Relaxed structures: Sn(100) on N-ended Ta2N(11−21) (ε-Fe2N structure)

The metal film is strained to fit the substrate, and the learned potential PET-MAD placed it. DFT then relaxed the substrate's upper half and the film's two nearest planes, with the rest of the film rigid.

The strained film alone (48 Sn atoms), relaxed in r2SCAN+rVV10:
48
Lattice="-5.7922 7.0747 0 -8.6411 -7.0747 0 0 0 30.2043" pbc="T T F"
Sn -8.165 -6.178 15.051
Sn -3.886 -2.586 15.074
Sn -9.238 -0.461 15.136
Sn -4.93 3.069 15.155
Sn -10.112 -3.823 15.827
Sn -12.044 -1.425 15.846
Sn -5.832 -0.241 15.849
Sn -3.016 0.696 15.845
Sn -11.162 1.881 15.83
Sn -7.763 2.157 15.839
Sn -6.823 5.427 15.837
Sn -7.311 -2.822 15.858
Sn -8.287 -6.028 18.083
Sn -3.994 -2.473 18.11
Sn -9.119 -0.605 18.151
Sn -4.81 2.935 18.159
Sn -10.223 -3.677 18.756
Sn -7.198 -2.963 18.791
Sn -12.17 -1.3 18.794
Sn -5.917 -0.115 18.795
Sn -2.878 0.577 18.783
Sn -11.05 1.74 18.777
Sn -7.863 2.263 18.797
Sn -6.732 5.288 18.775
Sn -8.597 -5.663 21.726
Sn -10.528 -3.305 21.726
Sn -6.919 -3.305 21.726
Sn -4.276 -2.126 21.726
Sn -12.458 -0.947 21.726
Sn -8.85 -0.947 21.726
Sn -6.207 0.232 21.726
Sn -2.599 0.232 21.726
Sn -10.781 1.412 21.726
Sn -8.138 2.591 21.726
Sn -4.529 2.591 21.726
Sn -6.46 4.949 21.726
Sn -8.114 -6.253 24.659
Sn -10.045 -3.895 24.659
Sn -7.402 -2.715 24.659
Sn -3.794 -2.715 24.659
Sn -11.976 -1.536 24.659
Sn -9.333 -0.357 24.659
Sn -5.724 -0.357 24.659
Sn -3.081 0.822 24.659
Sn -11.263 2.001 24.659
Sn -7.655 2.001 24.659
Sn -5.012 3.18 24.659
Sn -6.943 5.538 24.659

The substrate's slab alone (24 N and 48 Ta atoms), relaxed in r2SCAN+rVV10:
72
Lattice="-5.7922 7.0747 0 -8.6411 -7.0747 0 0 0 30.2043" pbc="T T F"
N -6.779 -5.5 5.519
N -8.677 -3.132 5.5
N -5.354 1.575 5.519
N -7.253 3.943 5.5
Ta -8.921 -5.29 5.663
Ta -10.752 -2.985 5.675
Ta -12.839 -0.51 5.657
Ta -5.622 -0.51 5.657
Ta -7.496 1.785 5.663
Ta -9.327 4.09 5.675
Ta -6.596 -3.421 5.948
Ta -8.438 -1.02 5.875
Ta -10.44 1.327 5.938
Ta -3.223 1.327 5.938
Ta -5.172 3.654 5.948
Ta -7.014 6.055 5.875
N -12.303 -2.165 6.831
N -5.086 -2.165 6.831
Ta -6.912 -5.645 7.822
Ta -10.763 -0.922 7.803
Ta -3.546 -0.922 7.803
Ta -5.487 1.429 7.822
Ta -8.816 -3.296 7.852
Ta -7.391 3.779 7.852
N -8.65 -1.154 7.96
N -1.433 -1.154 7.96
Ta -4.582 -3.743 8.212
Ta -6.543 -1.389 8.199
Ta -8.465 0.986 8.215
Ta -1.248 0.986 8.215
Ta -3.157 3.332 8.212
Ta -5.119 5.686 8.199
N -8.388 -4.898 9.187
N -12.249 -0.181 9.187
N -5.033 -0.181 9.187
N -6.963 2.177 9.187
Ta -8.796 -1.299 10.134
Ta -10.774 1.079 10.131
Ta -3.557 1.079 10.131
Ta -7.372 5.775 10.134
Ta -6.922 -3.677 10.175
Ta -5.498 3.397 10.175
N -4.801 -3.883 10.395
N -3.377 3.191 10.395
Ta -11.806 -1.785 10.522
Ta -4.59 -1.785 10.522
Ta -13.756 0.546 10.533
Ta -6.539 0.546 10.533
Ta -9.88 -4.183 10.589
Ta -8.455 2.891 10.589
N -10.259 -0.491 11.439
N -3.043 -0.491 11.439
Ta -8.798 0.682 12.457
Ta -1.582 0.682 12.457
Ta -10.757 2.986 12.517
Ta -3.54 2.986 12.517
Ta -6.88 -1.68 12.587
Ta -5.456 5.395 12.587
Ta -7.863 -4.51 12.67
Ta -9.841 -2.197 12.656
Ta -6.438 2.565 12.67
Ta -8.416 4.878 12.656
N -8.11 -6.639 12.829
Ta -11.785 0.199 12.766
Ta -4.568 0.199 12.766
N -6.685 0.436 12.829
N -12 -1.968 12.854
N -4.783 -1.968 12.854
N -8.212 -2.793 13.6
N -10.312 1.35 13.597
N -3.096 1.35 13.597
N -6.787 4.282 13.6

The strained film alone (48 Sn atoms), relaxed in r2SCAN+rVV10:
48
Lattice="-5.7922 7.0747 0 -8.6411 -7.0747 0 0 0 30.2043" pbc="T T F"
Sn -8.8 -6.525 15.783
Sn -10.73 -4.167 15.783
Sn -7.4 -3.828 15.793
Sn -4.479 -2.988 15.783
Sn -12.661 -1.809 15.783
Sn -9.331 -1.469 15.793
Sn -6.41 -0.629 15.783
Sn -3.079 -0.29 15.793
Sn -11.262 0.889 15.793
Sn -8.341 1.729 15.783
Sn -5.01 2.068 15.793
Sn -6.941 4.426 15.793
Sn -8.671 -6.691 18.733
Sn -10.602 -4.333 18.733
Sn -7.532 -3.675 18.74
Sn -4.35 -3.154 18.733
Sn -12.532 -1.974 18.733
Sn -9.462 -1.317 18.74
Sn -6.281 -0.795 18.733
Sn -3.211 -0.137 18.74
Sn -11.393 1.042 18.74
Sn -8.212 1.563 18.733
Sn -5.142 2.221 18.74
Sn -7.073 4.579 18.74
Sn -8.942 -6.369 21.757
Sn -10.873 -4.011 21.757
Sn -7.264 -4.011 21.757
Sn -4.621 -2.832 21.757
Sn -12.803 -1.653 21.757
Sn -9.195 -1.653 21.757
Sn -6.552 -0.474 21.757
Sn -2.944 -0.474 21.757
Sn -11.126 0.705 21.757
Sn -8.483 1.884 21.757
Sn -4.875 1.884 21.757
Sn -6.805 4.243 21.757
Sn -10.39 -4.601 24.691
Sn -7.747 -3.422 24.691
Sn -12.321 -2.242 24.691
Sn -9.678 -1.063 24.691
Sn -6.07 -1.063 24.691
Sn -14.252 0.116 24.691
Sn -3.427 0.116 24.691
Sn -11.609 1.295 24.691
Sn -8 1.295 24.691
Sn -5.357 2.474 24.691
Sn -9.931 3.653 24.691
Sn -7.288 4.832 24.691
